Relaxed structures from a DFT study of the Si vacancy at the threading edge (a-type) dislocation in SiC (P63mc)

They can include metastable forms and reference structures, such as a clean host or a free molecule. Learned potentials proposed many of the starting structures, and made any amorphous part.

The defect in the perfect supercell (C240Si239, charge +2), relaxed in r2SCAN:
479
Lattice="15.3883 -15.992 0 15.3883 15.992 0 0 0 10.0766" pbc="T T T"
Si 13.86 -13.3 0.016
Si 16.913 -13.308 0.01
Si 18.465 -10.65 0.001
Si 12.31 -10.648 0.003
Si 15.388 -10.647 0
Si 7.694 -7.995 0.002
Si 10.771 -7.99 0.002
Si 13.848 -7.988 0.002
Si 16.926 -7.988 0.001
Si 20.003 -7.991 0.001
Si 23.08 -7.995 0.001
Si 6.158 -5.332 0.001
Si 9.233 -5.328 0.002
Si 12.309 -5.326 0.002
Si 15.387 -5.325 0.002
Si 18.465 -5.326 0.001
Si 21.541 -5.329 0.001
Si 24.617 -5.331 0.002
Si 4.625 -2.669 0
Si 7.697 -2.665 0.001
Si 10.772 -2.663 0.001
Si 13.848 -2.662 0.002
Si 16.926 -2.662 0.002
Si 20.003 -2.663 0.002
Si 23.078 -2.665 0.002
Si 26.152 -2.668 0.002
Si 3.083 -0.017 0.01
Si 6.161 -0.002 0.001
Si 9.234 0.002 0.001
Si 12.31 0.002 0.001
Si 15.387 0.002 0.002
Si 18.464 0.002 0.001
Si 21.54 0.001 0.002
Si 24.613 -0.003 0.003
Si 27.691 -0.015 0.019
Si 7.692 2.667 0
Si 10.77 2.667 0.001
Si 13.848 2.667 0.001
Si 16.926 2.667 0.001
Si 20.003 2.667 0.001
Si 23.081 2.666 0.002
Si 26.16 2.668 0.002
Si 6.153 5.333 0
Si 9.231 5.332 0.001
Si 12.309 5.332 0.001
Si 15.387 5.331 0.001
Si 18.465 5.331 0.001
Si 21.543 5.331 0.001
Si 24.62 5.333 0.002
Si 10.768 7.995 0.001
Si 13.848 7.996 0.001
Si 16.926 7.996 0.001
Si 20.006 7.994 0.002
Si 12.302 10.658 0.003
Si 15.388 10.662 0.001
Si 18.474 10.656 0.003
Si 13.829 13.329 0.019
Si 16.951 13.324 0.016
C 13.846 -13.317 1.894
C 16.924 -13.321 1.89
C 12.308 -10.656 1.889
C 15.386 -10.655 1.888
C 18.465 -10.658 1.888
C 7.694 -7.997 1.889
C 10.77 -7.994 1.889
C 13.848 -7.992 1.889
C 16.926 -7.993 1.889
C 20.003 -7.995 1.889
C 6.156 -5.333 1.889
C 9.232 -5.331 1.889
C 12.309 -5.329 1.889
C 15.387 -5.328 1.889
C 18.464 -5.329 1.889
C 21.541 -5.331 1.889
C 24.618 -5.333 1.889
C 4.619 -2.669 1.887
C 7.695 -2.666 1.888
C 10.771 -2.665 1.889
C 13.848 -2.664 1.889
C 16.925 -2.664 1.889
C 20.003 -2.665 1.889
C 23.079 -2.666 1.889
C 26.155 -2.668 1.889
C 3.08 -0.004 1.889
C 6.156 -0.001 1.888
C 9.232 0 1.888
C 12.309 0 1.889
C 15.387 0 1.889
C 18.464 0 1.889
C 21.541 0 1.889
C 24.616 -0.001 1.889
C 27.689 -0.004 1.895
C 4.613 2.664 1.886
C 7.692 2.665 1.888
C 10.77 2.665 1.889
C 13.848 2.665 1.889
C 16.926 2.665 1.889
C 20.003 2.665 1.889
C 23.081 2.665 1.889
C 26.159 2.665 1.889
C 6.153 5.33 1.888
C 9.23 5.329 1.888
C 12.309 5.33 1.889
C 15.387 5.33 1.889
C 18.465 5.33 1.889
C 21.543 5.329 1.889
C 24.62 5.33 1.889
C 7.692 7.995 1.889
C 10.769 7.994 1.889
C 13.848 7.995 1.889
C 16.926 7.994 1.889
C 20.005 7.993 1.889
C 12.306 10.657 1.889
C 15.387 10.66 1.888
C 18.468 10.657 1.889
C 13.841 13.319 1.896
C 16.933 13.319 1.893
C 30.766 -0.006 2.08
Si 15.384 -14.196 2.514
Si 13.847 -11.538 2.523
Si 16.925 -11.54 2.52
Si 9.232 -8.883 2.521
Si 12.309 -8.878 2.522
Si 15.387 -8.877 2.521
Si 18.465 -8.879 2.521
Si 21.541 -8.883 2.521
Si 7.694 -6.219 2.521
Si 10.771 -6.216 2.521
Si 13.848 -6.214 2.521
Si 16.926 -6.215 2.521
Si 20.003 -6.216 2.521
Si 23.079 -6.219 2.521
Si 6.158 -3.555 2.521
Si 9.233 -3.553 2.521
Si 12.31 -3.551 2.521
Si 15.387 -3.55 2.521
Si 18.464 -3.551 2.521
Si 21.54 -3.553 2.521
Si 24.616 -3.555 2.522
Si 1.551 -0.9 2.513
Si 4.621 -0.892 2.52
Si 7.695 -0.888 2.521
Si 10.771 -0.887 2.521
Si 13.848 -0.886 2.521
Si 16.925 -0.886 2.521
Si 20.002 -0.887 2.521
Si 23.077 -0.888 2.522
Si 26.149 -0.892 2.523
Si 29.214 -0.901 2.522
Si 3.075 1.777 2.517
Si 6.153 1.777 2.519
Si 9.231 1.778 2.52
Si 12.309 1.779 2.521
Si 15.387 1.779 2.521
Si 18.464 1.778 2.521
Si 21.542 1.778 2.521
Si 24.619 1.777 2.521
Si 27.696 1.778 2.521
Si 4.614 4.444 2.519
Si 7.692 4.443 2.52
Si 10.77 4.443 2.521
Si 13.848 4.443 2.521
Si 16.925 4.443 2.521
Si 20.004 4.443 2.521
Si 23.081 4.443 2.521
Si 26.159 4.445 2.521
Si 9.23 7.107 2.521
Si 12.308 7.107 2.521
Si 15.387 7.107 2.521
Si 18.465 7.107 2.521
Si 21.543 7.107 2.521
Si 10.767 9.77 2.522
Si 13.847 9.772 2.521
Si 16.927 9.771 2.521
Si 20.007 9.77 2.521
Si 12.301 12.431 2.523
Si 15.387 12.436 2.52
Si 18.472 12.432 2.522
C 15.386 -14.209 4.42
C 13.847 -11.543 4.413
C 16.925 -11.544 4.41
C 9.233 -8.885 4.415
C 12.309 -8.882 4.415
C 15.387 -8.881 4.414
C 18.464 -8.882 4.414
C 21.541 -8.885 4.414
C 7.694 -6.221 4.415
C 10.771 -6.218 4.415
C 13.848 -6.217 4.415
C 16.926 -6.217 4.415
C 20.003 -6.218 4.414
C 23.08 -6.22 4.415
C 6.156 -3.556 4.414
C 9.233 -3.554 4.414
C 12.31 -3.553 4.415
C 15.387 -3.552 4.415
C 18.464 -3.553 4.415
C 21.541 -3.554 4.415
C 24.617 -3.556 4.415
C 1.542 -0.894 4.419
C 4.619 -0.892 4.41
C 7.694 -0.889 4.414
C 10.771 -0.888 4.414
C 13.848 -0.888 4.415
C 16.925 -0.888 4.415
C 20.003 -0.889 4.415
C 23.079 -0.89 4.415
C 26.153 -0.892 4.414
C 29.227 -0.895 4.425
C 3.075 1.776 4.41
C 6.153 1.776 4.413
C 9.231 1.776 4.414
C 12.309 1.777 4.414
C 15.387 1.777 4.415
C 18.465 1.777 4.415
C 21.543 1.776 4.415
C 24.62 1.776 4.415
C 27.697 1.776 4.413
C 4.614 4.442 4.413
C 7.692 4.441 4.414
C 10.77 4.442 4.414
C 13.848 4.442 4.414
C 16.926 4.442 4.414
C 20.004 4.441 4.415
C 23.082 4.441 4.415
C 26.16 4.442 4.415
C 9.23 7.106 4.414
C 12.309 7.106 4.414
C 15.387 7.106 4.414
C 18.465 7.106 4.414
C 21.544 7.106 4.415
C 10.768 9.77 4.415
C 13.848 9.771 4.414
C 16.926 9.771 4.414
C 20.006 9.77 4.415
C 12.305 12.433 4.414
C 15.387 12.436 4.413
C 18.469 12.433 4.413
Si 13.846 -13.322 5.035
Si 16.927 -13.321 5.032
Si 12.308 -10.659 5.039
Si 15.387 -10.658 5.039
Si 18.465 -10.66 5.038
Si 7.694 -7.998 5.04
Si 10.77 -7.996 5.04
Si 13.848 -7.994 5.04
Si 16.926 -7.994 5.039
Si 20.003 -7.996 5.039
Si 6.156 -5.334 5.039
Si 9.232 -5.332 5.04
Si 12.309 -5.331 5.04
Si 15.387 -5.33 5.04
Si 18.464 -5.331 5.04
Si 21.541 -5.332 5.04
Si 24.618 -5.334 5.04
Si 4.618 -2.669 5.039
Si 7.695 -2.667 5.039
Si 10.771 -2.666 5.04
Si 13.848 -2.666 5.04
Si 16.926 -2.666 5.04
Si 20.003 -2.667 5.04
Si 23.079 -2.668 5.04
Si 26.155 -2.67 5.04
Si 3.082 -0.004 5.032
Si 6.156 -0.002 5.038
Si 9.232 -0.001 5.039
Si 12.309 -0.001 5.04
Si 15.387 -0.001 5.04
Si 18.464 -0.001 5.04
Si 21.541 -0.002 5.04
Si 24.617 -0.002 5.04
Si 27.69 -0.003 5.037
Si 4.614 2.664 5.037
Si 7.692 2.664 5.038
Si 10.77 2.664 5.039
Si 13.848 2.664 5.04
Si 16.926 2.663 5.04
Si 20.004 2.663 5.039
Si 23.081 2.663 5.039
Si 26.158 2.664 5.039
Si 6.153 5.329 5.038
Si 9.231 5.328 5.039
Si 12.309 5.328 5.039
Si 15.387 5.328 5.039
Si 18.465 5.328 5.039
Si 21.543 5.328 5.039
Si 24.62 5.329 5.039
Si 7.692 7.994 5.039
Si 10.769 7.992 5.039
Si 13.848 7.993 5.039
Si 16.926 7.993 5.039
Si 20.005 7.992 5.039
Si 12.307 10.656 5.04
Si 15.387 10.658 5.039
Si 18.467 10.656 5.039
Si 13.843 13.318 5.037
Si 16.93 13.319 5.034
Si 15.385 15.989 5.029
C 13.85 -13.318 6.918
C 16.924 -13.318 6.914
C 12.309 -10.658 6.927
C 15.387 -10.656 6.926
C 18.464 -10.658 6.926
C 7.694 -7.997 6.927
C 10.771 -7.994 6.927
C 13.848 -7.993 6.927
C 16.926 -7.993 6.927
C 20.003 -7.994 6.927
C 6.156 -5.332 6.927
C 9.232 -5.33 6.927
C 12.309 -5.329 6.927
C 15.387 -5.328 6.927
C 18.464 -5.329 6.927
C 21.542 -5.33 6.927
C 24.619 -5.332 6.927
C 4.618 -2.667 6.926
C 7.694 -2.666 6.926
C 10.771 -2.665 6.927
C 13.848 -2.664 6.927
C 16.926 -2.664 6.927
C 20.003 -2.665 6.927
C 23.08 -2.666 6.927
C 26.157 -2.666 6.928
C -0.001 0 6.939
C 3.081 -0.005 6.914
C 6.155 -0.001 6.926
C 9.232 0 6.927
C 12.309 0.001 6.927
C 15.387 0.001 6.927
C 18.464 0.001 6.927
C 21.542 0 6.927
C 24.619 0 6.928
C 27.694 -0.002 6.921
C 4.613 2.665 6.926
C 7.692 2.665 6.926
C 10.77 2.666 6.927
C 13.848 2.666 6.927
C 16.926 2.665 6.927
C 20.004 2.665 6.927
C 23.082 2.665 6.927
C 26.16 2.665 6.928
C 6.153 5.331 6.926
C 9.231 5.33 6.927
C 12.309 5.33 6.927
C 15.387 5.33 6.927
C 18.465 5.33 6.927
C 21.543 5.33 6.927
C 24.62 5.331 6.927
C 7.692 7.996 6.927
C 10.769 7.995 6.927
C 13.848 7.995 6.927
C 16.926 7.995 6.927
C 20.005 7.994 6.927
C 12.308 10.66 6.927
C 15.387 10.661 6.927
C 18.466 10.659 6.926
C 13.844 13.324 6.921
C 16.932 13.324 6.917
Si 1.544 0.892 7.541
Si 29.234 0.892 7.547
Si 15.389 14.209 7.547
Si 12.309 -12.437 7.558
Si 15.387 -12.436 7.554
Si 18.463 -12.438 7.556
Si 10.77 -9.772 7.559
Si 13.847 -9.77 7.558
Si 16.926 -9.77 7.558
Si 20.004 -9.772 7.558
Si 9.231 -7.108 7.559
Si 12.309 -7.106 7.559
Si 15.387 -7.106 7.559
Si 18.465 -7.106 7.559
Si 21.542 -7.108 7.559
Si 4.617 -4.446 7.558
Si 7.694 -4.444 7.559
Si 10.771 -4.442 7.559
Si 13.848 -4.442 7.56
Si 16.926 -4.442 7.56
Si 20.003 -4.442 7.559
Si 23.08 -4.444 7.559
Si 26.157 -4.445 7.559
Si 3.078 -1.779 7.553
Si 6.156 -1.779 7.558
Si 9.233 -1.778 7.559
Si 12.31 -1.777 7.559
Si 15.387 -1.777 7.56
Si 18.464 -1.777 7.56
Si 21.541 -1.778 7.559
Si 24.618 -1.779 7.559
Si 27.697 -1.779 7.556
Si 4.615 0.886 7.556
Si 7.694 0.887 7.558
Si 10.771 0.888 7.559
Si 13.848 0.888 7.559
Si 16.926 0.887 7.559
Si 20.003 0.887 7.559
Si 23.08 0.887 7.559
Si 26.158 0.887 7.559
Si 6.153 3.552 7.558
Si 9.231 3.552 7.559
Si 12.309 3.552 7.559
Si 15.387 3.552 7.559
Si 18.465 3.552 7.559
Si 21.543 3.552 7.559
Si 24.62 3.553 7.559
Si 7.692 6.218 7.559
Si 10.77 6.217 7.559
Si 13.848 6.217 7.559
Si 16.926 6.217 7.559
Si 20.004 6.216 7.559
Si 23.081 6.217 7.559
Si 9.231 8.882 7.559
Si 12.309 8.881 7.559
Si 15.387 8.882 7.559
Si 18.465 8.881 7.558
Si 21.543 8.882 7.559
Si 13.847 11.548 7.558
Si 16.927 11.547 7.557
C 15.387 -12.424 9.449
C 3.086 -1.783 9.449
C 1.697 0.983 9.381
C 29.076 0.991 9.396
C 15.393 14.023 9.396
C 12.306 -12.426 9.452
C 18.466 -12.428 9.45
C 10.769 -9.769 9.452
C 13.848 -9.765 9.452
C 16.927 -9.765 9.452
C 20.005 -9.77 9.451
C 9.232 -7.107 9.453
C 12.309 -7.104 9.453
C 15.387 -7.103 9.453
C 18.465 -7.104 9.453
C 21.542 -7.106 9.452
C 4.62 -4.446 9.452
C 7.695 -4.443 9.452
C 10.771 -4.441 9.453
C 13.848 -4.44 9.453
C 16.926 -4.44 9.453
C 20.003 -4.441 9.453
C 23.08 -4.442 9.453
C 26.156 -4.444 9.453
C 6.159 -1.778 9.451
C 9.233 -1.776 9.452
C 12.31 -1.776 9.453
C 15.387 -1.775 9.453
C 18.464 -1.776 9.453
C 21.541 -1.776 9.453
C 24.617 -1.778 9.453
C 27.692 -1.78 9.452
C 4.623 0.886 9.45
C 7.695 0.889 9.451
C 10.771 0.889 9.452
C 13.848 0.889 9.453
C 16.926 0.889 9.453
C 20.003 0.889 9.453
C 23.079 0.889 9.452
C 26.151 0.889 9.454
C 6.153 3.554 9.451
C 9.231 3.554 9.452
C 12.309 3.554 9.453
C 15.387 3.554 9.453
C 18.465 3.554 9.453
C 21.543 3.553 9.453
C 24.621 3.554 9.453
C 7.692 6.219 9.452
C 10.77 6.218 9.452
C 13.848 6.219 9.453
C 16.926 6.218 9.453
C 20.004 6.217 9.453
C 23.082 6.219 9.453
C 9.231 8.883 9.453
C 12.308 8.882 9.452
C 15.387 8.884 9.453
C 18.466 8.88 9.452
C 21.544 8.883 9.453
C 13.844 11.543 9.453
C 16.934 11.539 9.452
Si 4.613 2.666 10.075

The defect in the perfect supercell (C240Si239, net moment 2 μB), relaxed in r2SCAN:
479
Lattice="15.3883 -15.992 0 15.3883 15.992 0 0 0 10.0766" pbc="T T T"
Si 13.874 -13.305 0.021
Si 16.902 -13.305 0.021
Si 12.316 -10.655 0.005
Si 18.459 -10.655 0.005
Si 15.388 -10.638 0.01
Si 10.769 -7.991 0.001
Si 13.847 -7.984 0.003
Si 16.929 -7.984 0.003
Si 20.006 -7.991 0.001
Si 12.304 -5.324 0
Si 15.388 -5.323 0.001
Si 18.472 -5.324 0
Si 2.972 -0.009 0.013
Si 6.103 -0.001 -0.001
Si 27.803 -0.009 0.013
Si 4.591 2.662 0.003
Si 7.677 2.662 -0.001
Si 23.099 2.662 -0.001
Si 26.184 2.662 0.003
Si 6.148 5.329 0
Si 24.627 5.329 0
Si 14.026 13.276 0.002
Si 16.751 13.275 0.004
C 15.388 -15.568 0.155
C 15.388 -15.92 1.699
C 13.851 -13.302 1.901
C 16.925 -13.302 1.901
C 12.312 -10.651 1.894
C 18.464 -10.651 1.894
C 15.388 -10.645 1.899
C 7.69 -7.994 1.886
C 10.768 -7.99 1.889
C 13.847 -7.985 1.892
C 16.928 -7.985 1.892
C 20.007 -7.989 1.889
C 6.143 -5.328 1.883
C 9.223 -5.326 1.887
C 12.305 -5.324 1.889
C 15.388 -5.323 1.89
C 18.471 -5.324 1.889
C 21.552 -5.326 1.887
C 24.632 -5.328 1.883
C 4.591 -2.66 1.88
C 7.674 -2.662 1.886
C 10.759 -2.662 1.887
C 13.845 -2.662 1.888
C 16.931 -2.662 1.888
C 20.016 -2.662 1.887
C 23.101 -2.662 1.885
C 26.184 -2.66 1.88
C 3.061 0.007 1.889
C 6.131 0.002 1.888
C 9.217 0 1.887
C 12.302 -0.001 1.887
C 15.388 -0.001 1.887
C 18.473 -0.001 1.887
C 21.559 0 1.887
C 24.644 0.002 1.888
C 27.715 0.007 1.889
C 4.605 2.669 1.891
C 7.683 2.665 1.888
C 10.764 2.662 1.886
C 13.846 2.66 1.885
C 16.929 2.66 1.885
C 20.012 2.662 1.886
C 23.093 2.665 1.888
C 26.171 2.669 1.891
C 6.151 5.333 1.889
C 9.229 5.328 1.886
C 12.307 5.323 1.884
C 15.388 5.322 1.883
C 18.468 5.323 1.884
C 21.547 5.328 1.886
C 24.624 5.333 1.889
C 7.697 7.998 1.886
C 10.774 7.993 1.883
C 13.849 7.985 1.88
C 16.927 7.985 1.88
C 20.002 7.993 1.883
C 15.388 10.648 1.874
C 12.321 10.659 1.876
C 18.455 10.659 1.877
C 13.871 13.326 1.885
C 16.905 13.326 1.886
Si 15.388 -14.188 2.512
Si 13.85 -11.533 2.533
Si 16.926 -11.533 2.533
Si 9.231 -8.881 2.519
Si 12.309 -8.875 2.523
Si 15.388 -8.87 2.526
Si 18.467 -8.875 2.523
Si 21.544 -8.881 2.519
Si 7.685 -6.216 2.516
Si 10.765 -6.213 2.519
Si 13.846 -6.209 2.521
Si 16.929 -6.209 2.521
Si 20.011 -6.212 2.519
Si 23.091 -6.216 2.516
Si 6.135 -3.55 2.513
Si 24.641 -3.55 2.513
Si 9.218 -3.549 2.517
Si 12.302 -3.548 2.519
Si 15.388 -3.547 2.519
Si 18.473 -3.548 2.519
Si 21.558 -3.549 2.517
Si 1.509 -0.869 2.458
Si 4.592 -0.886 2.52
Si 7.674 -0.885 2.517
Si 10.759 -0.886 2.518
Si 13.845 -0.886 2.518
Si 16.931 -0.886 2.518
Si 20.016 -0.886 2.518
Si 23.101 -0.885 2.517
Si 26.183 -0.886 2.52
Si 29.267 -0.869 2.457
Si 3.066 1.785 2.525
Si 6.142 1.778 2.52
Si 9.222 1.776 2.518
Si 12.304 1.775 2.517
Si 15.388 1.775 2.517
Si 18.471 1.775 2.517
Si 21.553 1.776 2.518
Si 24.634 1.778 2.52
Si 27.71 1.785 2.524
Si 4.611 4.447 2.522
Si 7.688 4.442 2.519
Si 10.767 4.438 2.517
Si 13.847 4.436 2.515
Si 16.928 4.436 2.515
Si 20.009 4.438 2.517
Si 23.087 4.442 2.519
Si 26.164 4.447 2.522
Si 9.233 7.106 2.516
Si 12.31 7.1 2.514
Si 15.388 7.098 2.513
Si 18.466 7.1 2.514
Si 21.542 7.106 2.516
Si 10.78 9.771 2.511
Si 13.852 9.762 2.509
Si 16.924 9.762 2.509
Si 19.996 9.771 2.511
Si 12.325 12.439 2.503
Si 15.388 12.425 2.521
Si 18.45 12.439 2.504
C 15.388 -14.213 4.411
C 13.851 -11.544 4.428
C 16.924 -11.544 4.428
C 9.232 -8.882 4.414
C 12.31 -8.878 4.418
C 15.388 -8.874 4.42
C 18.466 -8.878 4.418
C 21.544 -8.882 4.414
C 7.686 -6.217 4.412
C 10.766 -6.214 4.415
C 13.847 -6.211 4.416
C 16.929 -6.21 4.416
C 20.01 -6.213 4.415
C 23.089 -6.217 4.411
C 6.138 -3.551 4.41
C 24.637 -3.55 4.41
C 9.22 -3.549 4.413
C 12.303 -3.548 4.414
C 15.388 -3.547 4.414
C 18.472 -3.548 4.414
C 21.556 -3.549 4.413
C 1.514 -0.883 4.372
C 4.593 -0.885 4.418
C 7.676 -0.885 4.413
C 10.76 -0.885 4.413
C 13.845 -0.886 4.413
C 16.93 -0.886 4.413
C 20.015 -0.885 4.413
C 23.099 -0.885 4.413
C 26.183 -0.885 4.418
C 29.261 -0.883 4.372
C 3.067 1.781 4.419
C 6.143 1.778 4.415
C 9.223 1.777 4.413
C 12.305 1.776 4.412
C 15.388 1.775 4.412
C 18.471 1.776 4.412
C 21.552 1.777 4.413
C 24.632 1.778 4.415
C 27.708 1.781 4.419
C 4.611 4.445 4.417
C 7.688 4.442 4.413
C 10.767 4.439 4.411
C 13.847 4.437 4.41
C 16.928 4.437 4.41
C 20.009 4.439 4.411
C 23.087 4.442 4.413
C 26.164 4.445 4.417
C 9.232 7.105 4.411
C 12.309 7.1 4.408
C 15.388 7.098 4.407
C 18.467 7.1 4.408
C 21.543 7.105 4.411
C 10.776 9.768 4.405
C 13.849 9.761 4.402
C 16.926 9.761 4.402
C 19.999 9.768 4.405
C 12.317 12.431 4.395
C 15.388 12.417 4.402
C 18.459 12.431 4.396
Si 12.312 -10.655 5.045
Si 15.388 -10.651 5.048
Si 18.463 -10.655 5.045
Si 7.691 -7.995 5.036
Si 10.769 -7.991 5.039
Si 13.848 -7.987 5.042
Si 16.928 -7.987 5.042
Si 20.006 -7.991 5.039
Si 6.145 -5.33 5.033
Si 9.224 -5.327 5.037
Si 12.305 -5.324 5.038
Si 15.388 -5.323 5.039
Si 18.47 -5.324 5.038
Si 21.551 -5.327 5.036
Si 24.631 -5.33 5.033
Si 4.596 -2.665 5.036
Si 7.677 -2.662 5.036
Si 10.761 -2.662 5.037
Si 13.845 -2.661 5.037
Si 16.93 -2.661 5.037
Si 20.015 -2.662 5.037
Si 23.098 -2.662 5.036
Si 26.179 -2.665 5.035
Si -0.001 0.001 5.026
Si 3.048 0.004 5.036
Si 6.135 0.002 5.039
Si 9.218 0.001 5.037
Si 12.303 0 5.036
Si 15.388 0 5.036
Si 18.473 0 5.036
Si 21.557 0.001 5.037
Si 24.64 0.002 5.039
Si 27.727 0.004 5.036
Si 4.607 2.668 5.042
Si 7.684 2.665 5.038
Si 10.764 2.663 5.036
Si 13.846 2.661 5.035
Si 16.929 2.661 5.035
Si 20.011 2.663 5.036
Si 23.091 2.665 5.037
Si 26.169 2.668 5.041
Si 6.152 5.332 5.039
Si 9.229 5.328 5.036
Si 12.307 5.324 5.034
Si 15.388 5.323 5.033
Si 18.468 5.324 5.034
Si 21.546 5.328 5.036
Si 24.624 5.332 5.039
Si 7.696 7.997 5.036
Si 10.773 7.992 5.032
Si 13.848 7.986 5.03
Si 16.927 7.986 5.03
Si 20.003 7.992 5.032
Si 15.388 10.645 5.025
Si 12.315 10.655 5.025
Si 18.46 10.655 5.026
Si 13.858 13.321 5.001
Si 16.917 13.321 5.002
Si 13.855 -13.326 5.051
Si 16.921 -13.326 5.051
C 13.861 -13.334 6.949
C 16.914 -13.334 6.949
C 12.314 -10.658 6.933
C 15.388 -10.65 6.934
C 18.461 -10.658 6.933
C 7.691 -7.996 6.925
C 10.77 -7.992 6.928
C 13.848 -7.988 6.93
C 16.928 -7.988 6.93
C 20.006 -7.992 6.928
C 6.144 -5.33 6.923
C 9.223 -5.327 6.926
C 12.305 -5.325 6.927
C 15.388 -5.324 6.928
C 18.471 -5.325 6.927
C 21.552 -5.327 6.926
C 24.631 -5.33 6.922
C 4.59 -2.663 6.928
C 7.674 -2.662 6.926
C 10.759 -2.662 6.926
C 13.845 -2.662 6.926
C 16.93 -2.662 6.926
C 20.016 -2.662 6.926
C 23.101 -2.662 6.926
C 26.185 -2.664 6.928
C 3.036 0.002 6.942
C 6.129 0.002 6.928
C 9.215 0 6.926
C 12.302 -0.001 6.925
C 15.388 -0.001 6.925
C 18.474 -0.001 6.925
C 21.56 0 6.926
C 24.646 0.002 6.928
C 27.74 0.002 6.942
C 4.602 2.665 6.93
C 7.682 2.664 6.926
C 10.763 2.662 6.925
C 13.846 2.66 6.924
C 16.93 2.66 6.924
C 20.012 2.662 6.925
C 23.094 2.664 6.926
C 26.174 2.665 6.93
C 6.15 5.331 6.928
C 9.228 5.327 6.925
C 12.306 5.323 6.922
C 15.388 5.321 6.922
C 18.469 5.323 6.922
C 21.548 5.327 6.925
C 24.626 5.331 6.928
C 7.696 7.996 6.925
C 10.772 7.99 6.921
C 13.848 7.983 6.918
C 16.927 7.983 6.918
C 20.004 7.99 6.921
C 12.314 10.65 6.913
C 15.388 10.641 6.908
C 18.461 10.65 6.913
C 13.846 13.303 6.884
C 16.929 13.303 6.885
C 15.388 15.978 6.914
Si 12.312 8.875 7.549
Si 15.388 8.867 7.547
Si 18.463 8.875 7.549
Si 13.855 11.533 7.535
Si 16.92 11.533 7.535
Si 15.387 14.188 7.494
Si 12.321 -12.438 7.564
Si 15.388 -12.424 7.572
Si 18.454 -12.438 7.564
Si 10.774 -9.77 7.561
Si 13.849 -9.763 7.564
Si 16.926 -9.763 7.564
Si 20.002 -9.77 7.561
Si 9.228 -7.105 7.557
Si 12.307 -7.101 7.56
Si 15.388 -7.1 7.561
Si 18.468 -7.101 7.56
Si 21.547 -7.105 7.557
Si 4.601 -4.444 7.551
Si 7.681 -4.44 7.555
Si 10.763 -4.439 7.557
Si 13.846 -4.438 7.558
Si 16.93 -4.438 7.558
Si 20.013 -4.439 7.557
Si 23.095 -4.44 7.555
Si 26.175 -4.444 7.551
Si 3.037 -1.781 7.556
Si 6.127 -1.776 7.556
Si 9.215 -1.776 7.556
Si 12.301 -1.776 7.557
Si 15.388 -1.777 7.557
Si 18.474 -1.776 7.557
Si 21.56 -1.776 7.556
Si 24.648 -1.776 7.556
Si 27.738 -1.781 7.556
Si 1.483 0.877 7.606
Si 4.582 0.886 7.559
Si 7.672 0.887 7.557
Si 10.759 0.885 7.556
Si 13.845 0.884 7.556
Si 16.931 0.885 7.556
Si 20.017 0.885 7.556
Si 23.104 0.887 7.557
Si 26.193 0.886 7.559
Si 29.292 0.877 7.606
Si 9.223 3.55 7.556
Si 12.305 3.547 7.554
Si 15.388 3.546 7.554
Si 18.471 3.547 7.554
Si 21.552 3.55 7.556
Si 6.143 3.552 7.559
Si 24.632 3.552 7.559
Si 7.691 6.218 7.557
Si 10.769 6.213 7.553
Si 13.847 6.208 7.552
Si 16.928 6.208 7.552
Si 20.007 6.213 7.554
Si 23.084 6.218 7.557
Si 9.237 8.884 7.553
Si 21.538 8.884 7.554
C 4.593 -4.441 9.446
C 7.677 -4.439 9.45
C 23.098 -4.439 9.449
C 26.183 -4.441 9.445
C 27.835 -1.784 9.45
C 12.303 3.544 9.449
C 15.388 3.543 9.449
C 18.472 3.544 9.449
C 10.768 6.213 9.448
C 13.846 6.203 9.446
C 16.929 6.203 9.446
C 20.007 6.213 9.448
C 9.238 8.885 9.448
C 12.315 8.876 9.444
C 15.388 8.852 9.442
C 18.461 8.876 9.444
C 21.537 8.885 9.449
C 13.871 11.519 9.425
C 16.905 11.519 9.426
C 12.326 -12.437 9.457
C 15.388 -12.404 9.464
C 18.45 -12.437 9.457
C 10.775 -9.77 9.455
C 13.848 -9.758 9.458
C 16.927 -9.758 9.458
C 20 -9.77 9.455
C 9.228 -7.104 9.452
C 12.306 -7.1 9.454
C 15.388 -7.099 9.455
C 18.469 -7.1 9.454
C 21.547 -7.104 9.452
C 10.761 -4.439 9.452
C 13.845 -4.438 9.453
C 16.93 -4.438 9.453
C 20.014 -4.439 9.452
C 2.94 -1.785 9.45
C 6.098 -1.777 9.45
C 9.206 -1.777 9.451
C 12.299 -1.778 9.451
C 15.388 -1.778 9.452
C 18.477 -1.778 9.451
C 21.57 -1.777 9.451
C 24.677 -1.777 9.45
C 1.347 0.866 9.55
C 4.538 0.881 9.454
C 7.657 0.884 9.453
C 10.754 0.883 9.451
C 13.843 0.883 9.45
C 16.932 0.883 9.45
C 20.022 0.883 9.451
C 23.118 0.884 9.453
C 26.237 0.881 9.454
C 29.428 0.866 9.55
C 6.137 3.548 9.454
C 9.22 3.548 9.451
C 21.555 3.548 9.451
C 24.638 3.548 9.454
C 7.69 6.218 9.451
C 23.086 6.218 9.451
Si 7.69 -7.995 10.074
Si 6.139 -5.327 10.072
Si 9.221 -5.326 10.075
Si 21.554 -5.326 10.074
Si 24.636 -5.327 10.071
Si 4.542 -2.666 10.072
Si 7.658 -2.663 10.074
Si 10.754 -2.663 10.075
Si 13.844 -2.663 10.075
Si 16.932 -2.663 10.075
Si 20.021 -2.662 10.075
Si 23.117 -2.663 10.073
Si 26.234 -2.665 10.071
Si 9.207 -0.001 10.075
Si 12.299 -0.002 10.074
Si 15.388 -0.002 10.074
Si 18.476 -0.002 10.074
Si 21.568 -0.001 10.075
Si 24.672 -0.001 10.075
Si 10.761 2.66 10.074
Si 13.845 2.659 10.073
Si 16.93 2.659 10.073
Si 20.015 2.66 10.074
Si 9.227 5.327 10.074
Si 12.306 5.321 10.072
Si 15.388 5.319 10.071
Si 18.469 5.321 10.072
Si 21.548 5.326 10.074
Si 7.697 7.997 10.074
Si 10.774 7.991 10.071
Si 13.847 7.978 10.068
Si 16.928 7.978 10.068
Si 20.002 7.991 10.071
Si 15.388 10.621 10.059
Si 12.324 10.656 10.065
Si 18.451 10.656 10.066
